Relaxed structures: Pnma SrRuO3(010) on Pnma SrZrO3(010)

1 cell of SrRuO3(010) on 1 of SrZrO3(010), with [100] along [001]; the film is strained by +4.6% and +4.5% in the plane and −5.0% along its normal. The learned potential PET-MAD placed the film on the substrate, for up to three pairs of terminations. DFT then relaxed up to 6 Å on each side of the interface, with the rest of the substrate held and the rest of the film rigid, and the same atoms of each slab alone.

The interface (48 O, 6 Ru, 16 Sr and 10 Zr atoms), relaxed in r2SCAN+rVV10:
80
Lattice="5.782 0 0 0 5.8258 0 0 0 43.2" pbc="T T F"
O 4.189 1.306 6.663
O 4.484 4.22 6.658
Zr 5.714 0.023 6.936
Zr 2.957 2.938 6.935
O 1.35 1.535 7.158
O 1.542 4.449 7.16
Sr 2.829 0.134 8.779
Sr 0.061 3.045 8.777
O 3.302 2.832 8.889
O 5.373 5.742 8.889
O 1.225 1.672 10.616
O 1.665 4.585 10.617
Zr 2.884 2.901 10.947
Zr 0.005 5.813 10.948
O 4.118 1.238 11.246
O 4.555 4.151 11.246
O 0.42 0.107 12.984
Sr 5.746 2.735 12.984
O 2.47 3.02 12.984
Sr 2.927 5.648 12.984
O 4.118 1.238 14.722
O 4.555 4.151 14.722
Zr 0 0 15.035
Zr 2.891 2.913 15.035
O 1.227 1.675 15.348
O 1.664 4.588 15.348
Sr 2.855 0.178 17.086
O 3.312 2.806 17.086
Sr 0.036 3.091 17.086
O 5.361 5.718 17.086
O 1.227 1.675 18.823
O 1.664 4.588 18.823
Zr 0 0 19.136
Zr 2.891 2.913 19.136
O 4.118 1.238 19.449
O 4.555 4.151 19.449
O 0.402 0.138 21.184
Sr 5.749 2.735 21.195
O 2.481 2.988 21.185
Sr 2.93 5.652 21.214
O 4.568 4.143 22.925
O 4.093 1.222 23.053
Zr 2.861 2.9 23.223
Zr 0.029 5.799 23.221
O 1.736 4.669 23.401
O 1.168 1.736 23.52
O 3.133 3.1 25.281
O 5.536 5.617 25.282
Sr 2.917 5.794 25.345
Sr 5.775 2.969 25.378
O 1.497 1.413 26.889
O 4.408 1.538 27.122
Ru 5.765 0.028 27.2
Ru 2.9 2.907 27.199
O 1.388 4.326 27.235
O 4.272 4.441 27.483
Sr 2.82 0 29.123
O 0.15 0.335 29.083
O 2.765 2.603 29.084
Sr 5.729 2.955 29.122
O 1.381 4.327 30.79
O 4.273 4.445 30.751
Ru 0.009 0.023 31
Ru 2.874 2.925 30.999
O 4.402 1.543 31.182
O 1.508 1.406 31.28
Sr 2.986 0.038 32.936
Sr 0.095 2.913 32.936
O 2.836 3.254 32.936
O 5.727 5.523 32.936
O 1.58 1.306 34.585
O 4.471 1.645 34.585
Ru 5.748 0.019 34.799
Ru 2.857 2.932 34.799
O 1.242 4.219 35.013
O 4.133 4.558 35.013
Sr 2.728 0 36.662
O 5.769 0.341 36.662
O 2.878 2.61 36.662
Sr 5.618 2.951 36.662

The strained slab of Pnma SrRuO3(010) alone (18 O, 6 Ru and 6 Sr atoms), relaxed in r2SCAN+rVV10:
30
Lattice="5.782 0 0 0 5.8258 0 0 0 23.04" pbc="T T F"
O 1.478 1.324 6.607
O 4.37 1.548 6.606
Ru 5.53 0.125 6.92
Ru 2.637 2.746 6.921
O 1.458 4.167 7.114
O 4.35 4.531 7.115
O 0.222 0.427 8.742
O 3.113 2.443 8.742
Sr 5.607 2.95 8.716
Sr 2.716 5.746 8.717
O 1.312 4.24 10.386
O 4.203 4.455 10.386
Ru 2.838 2.883 10.634
Ru 5.729 5.812 10.634
O 1.536 1.359 10.902
O 4.426 1.51 10.902
Sr 0.092 2.872 12.559
O 2.833 3.213 12.559
O 5.724 5.482 12.559
Sr 2.983 5.823 12.559
O 1.578 1.265 14.208
O 4.469 1.604 14.208
Ru 2.854 2.891 14.422
Ru 5.745 5.804 14.422
O 1.24 4.178 14.636
O 4.131 4.517 14.636
O 5.766 0.3 16.285
O 2.875 2.569 16.285
Sr 5.616 2.91 16.285
Sr 2.725 5.785 16.285

The interface (48 O, 6 Ru, 16 Sr and 10 Zr atoms), relaxed in r2SCAN+rVV10:
80
Lattice="5.782 0 0 0 5.8258 0 0 0 43.2" pbc="T T F"
O 3.272 2.736 6.58
O 5.402 5.648 6.579
Sr 3.007 0.238 6.724
Sr 5.671 3.154 6.728
O 1.163 1.737 8.326
O 1.73 4.651 8.325
Zr 0.014 0.02 8.58
Zr 2.879 2.931 8.58
O 4.058 1.171 8.881
O 4.616 4.085 8.882
O 0.414 0.118 10.677
Sr 5.761 2.729 10.691
O 2.478 3.032 10.677
Sr 2.914 5.641 10.69
O 4.118 1.238 12.402
O 4.555 4.151 12.402
Zr 0 0 12.715
Zr 2.891 2.913 12.715
O 1.227 1.675 13.028
O 1.664 4.588 13.028
Sr 2.855 0.178 14.766
O 3.312 2.806 14.766
Sr 0.036 3.091 14.766
O 5.361 5.718 14.766
O 1.227 1.675 16.503
O 1.664 4.588 16.503
Zr 0 0 16.816
Zr 2.891 2.913 16.816
O 4.118 1.238 17.129
O 4.555 4.151 17.129
O 0.42 0.107 18.867
Sr 5.746 2.735 18.867
O 2.47 3.02 18.867
Sr 2.927 5.648 18.867
O 4.115 1.234 20.582
O 4.56 4.146 20.663
Zr 0.013 0.001 20.912
Zr 2.881 2.898 20.91
O 1.21 1.693 21.175
O 1.672 4.594 21.236
O 5.42 0.042 22.965
Sr 2.889 0.156 22.976
O 3.231 2.718 22.965
Sr 0.021 3.04 22.984
O 1.7 4.621 24.722
Zr 5.743 0.002 25.016
O 1.195 1.705 24.968
Zr 2.906 2.947 25.009
O 4.65 4.056 25.048
O 4.064 1.184 25.32
Sr 5.692 2.906 27.099
O 2.816 3.199 27.065
O 0.172 5.564 27.067
Sr 2.797 5.805 27.136
O 4.258 1.364 28.753
O 1.364 1.558 28.806
Ru 0.031 0.001 28.999
Ru 2.897 2.918 28.998
O 4.453 4.269 29.159
O 1.561 4.475 29.26
O 5.715 0.326 30.927
O 2.874 2.593 30.928
Sr 0.133 2.929 30.902
Sr 3.034 5.822 30.91
O 4.503 4.205 32.614
O 1.612 4.544 32.614
Ru 5.779 0.005 32.828
Ru 2.888 2.918 32.828
O 4.164 1.292 33.042
O 1.273 1.631 33.042
Sr 2.759 0.024 34.691
Sr 5.65 2.899 34.691
O 2.909 3.24 34.691
O 0.018 5.509 34.691
O 4.164 1.292 36.341
O 1.273 1.631 36.341
Ru 5.779 0.005 36.555
Ru 2.888 2.918 36.555
O 4.503 4.205 36.769
O 1.612 4.544 36.769

The slab of Pnma SrZrO3(010) alone (30 O, 10 Sr and 10 Zr atoms), relaxed in r2SCAN+rVV10:
50
Lattice="5.782 0 0 0 5.8258 0 0 0 32" pbc="T T F"
O 3.272 2.736 6.693
O 5.402 5.648 6.692
Sr 3.007 0.238 6.837
Sr 5.671 3.154 6.841
O 1.163 1.737 8.439
O 1.73 4.651 8.438
Zr 0.014 0.02 8.693
Zr 2.879 2.931 8.693
O 4.058 1.171 8.994
O 4.616 4.085 8.995
O 0.414 0.118 10.79
Sr 5.761 2.729 10.804
O 2.478 3.032 10.79
Sr 2.914 5.641 10.803
O 4.118 1.238 12.515
O 4.555 4.151 12.515
Zr 0 0 12.828
Zr 2.891 2.913 12.828
O 1.227 1.675 13.141
O 1.664 4.588 13.141
Sr 2.855 0.178 14.879
O 3.312 2.806 14.879
Sr 0.036 3.091 14.879
O 5.361 5.718 14.879
O 1.227 1.675 16.616
O 1.664 4.588 16.616
Zr 0 0 16.929
Zr 2.891 2.913 16.929
O 4.118 1.238 17.242
O 4.555 4.151 17.242
O 0.42 0.107 18.98
Sr 5.746 2.735 18.98
O 2.47 3.02 18.98
Sr 2.927 5.648 18.98
O 4.145 1.265 20.688
O 4.527 4.178 20.689
Zr 2.885 2.897 21.011
Zr 0.005 5.81 21.011
O 1.244 1.656 21.35
O 1.645 4.569 21.352
O 3.311 2.846 23.074
O 5.361 5.763 23.074
Sr 2.827 0.106 23.188
Sr 0.062 3.02 23.188
O 1.373 1.517 24.793
O 1.515 4.429 24.795
Zr 5.716 0.019 25.024
Zr 2.955 2.931 25.024
O 4.223 1.343 25.319
O 4.449 4.255 25.313

The strained slab of Pnma SrRuO3(010) alone (18 O, 6 Ru and 6 Sr atoms), relaxed in r2SCAN+rVV10:
30
Lattice="5.782 0 0 0 5.8258 0 0 0 23.04" pbc="T T F"
O 2.973 3.213 6.598
O 0.082 5.527 6.598
Sr 5.655 3.011 6.898
Sr 2.764 5.729 6.898
O 4.199 1.305 8.272
O 1.308 1.609 8.272
Ru 0.014 0.004 8.479
Ru 2.905 2.911 8.479
O 4.503 4.22 8.742
O 1.612 4.521 8.742
O 5.746 0.329 10.421
O 2.854 2.587 10.421
Sr 0.174 2.928 10.481
Sr 3.065 5.814 10.481
O 4.523 4.202 12.131
O 1.632 4.54 12.131
Ru 0.018 0.002 12.345
Ru 2.909 2.914 12.345
O 4.185 1.289 12.559
O 1.294 1.627 12.559
Sr 2.779 0.021 14.208
Sr 5.67 2.895 14.208
O 2.93 3.236 14.208
O 0.039 5.505 14.208
O 4.185 1.289 15.857
O 1.294 1.627 15.857
Ru 0.018 0.002 16.071
Ru 2.909 2.914 16.071
O 4.523 4.202 16.285
O 1.632 4.54 16.285

The interface (48 O, 6 Ru, 16 Sr and 10 Zr atoms), relaxed in r2SCAN+rVV10:
80
Lattice="5.782 0 0 0 5.8258 0 0 0 43.2" pbc="T T F"
O 3.272 2.736 6.609
O 5.402 5.648 6.607
Sr 3.007 0.238 6.752
Sr 5.671 3.154 6.757
O 1.163 1.737 8.355
O 1.73 4.651 8.354
Zr 0.014 0.02 8.608
Zr 2.879 2.931 8.609
O 4.058 1.171 8.909
O 4.616 4.085 8.91
O 0.414 0.118 10.705
Sr 5.761 2.729 10.72
O 2.478 3.032 10.705
Sr 2.914 5.641 10.718
O 4.118 1.238 12.43
O 4.555 4.151 12.43
Zr 0 0 12.743
Zr 2.891 2.913 12.743
O 1.227 1.675 13.056
O 1.664 4.588 13.056
Sr 2.855 0.178 14.794
O 3.312 2.806 14.794
Sr 0.036 3.091 14.794
O 5.361 5.718 14.794
O 1.227 1.675 16.532
O 1.664 4.588 16.532
Zr 0 0 16.845
Zr 2.891 2.913 16.845
O 4.118 1.238 17.157
O 4.555 4.151 17.157
O 0.42 0.107 18.895
Sr 5.746 2.735 18.895
O 2.47 3.02 18.895
Sr 2.927 5.648 18.895
O 4.58 4.134 20.634
O 4.118 1.231 20.692
Zr 2.881 2.914 20.944
Zr 0.028 5.803 20.935
O 1.726 4.646 21.15
O 1.216 1.693 21.311
Sr 2.928 0.095 22.995
O 3.218 2.998 22.994
O 5.442 5.601 22.979
Sr 5.771 3.042 23.067
O 1.562 4.454 24.616
O 4.348 1.444 24.813
Zr 0.001 0.054 24.999
Zr 2.915 2.978 25.039
O 1.463 1.514 25.141
O 4.515 4.258 25.35
O 0.16 5.713 27.144
O 3.047 0.016 27.306
Ru 1.551 1.388 27.277
O 2.948 2.955 27.274
Ru 4.449 4.344 27.339
O 0.093 2.803 27.587
Sr 4.387 1.412 29.089
Sr 1.526 4.318 29.064
O 1.575 1.078 29.201
O 4.491 4.618 29.211
O 2.91 2.948 30.843
O 0.021 2.757 30.896
Ru 1.571 1.406 31.079
Ru 4.474 4.315 31.108
O 3.114 0.033 31.349
O 0.228 5.685 31.348
Sr 4.576 1.378 33.023
O 1.535 1.719 33.023
O 4.426 3.989 33.023
Sr 1.685 4.33 33.023
O 3.17 0.11 34.673
O 0.28 5.598 34.673
Ru 1.556 1.397 34.887
Ru 4.447 4.31 34.887
O 5.723 2.685 35.1
O 2.832 3.023 35.1
O 1.577 1.076 36.75
Sr 4.318 1.417 36.75
Sr 1.427 4.291 36.75
O 4.468 4.632 36.75
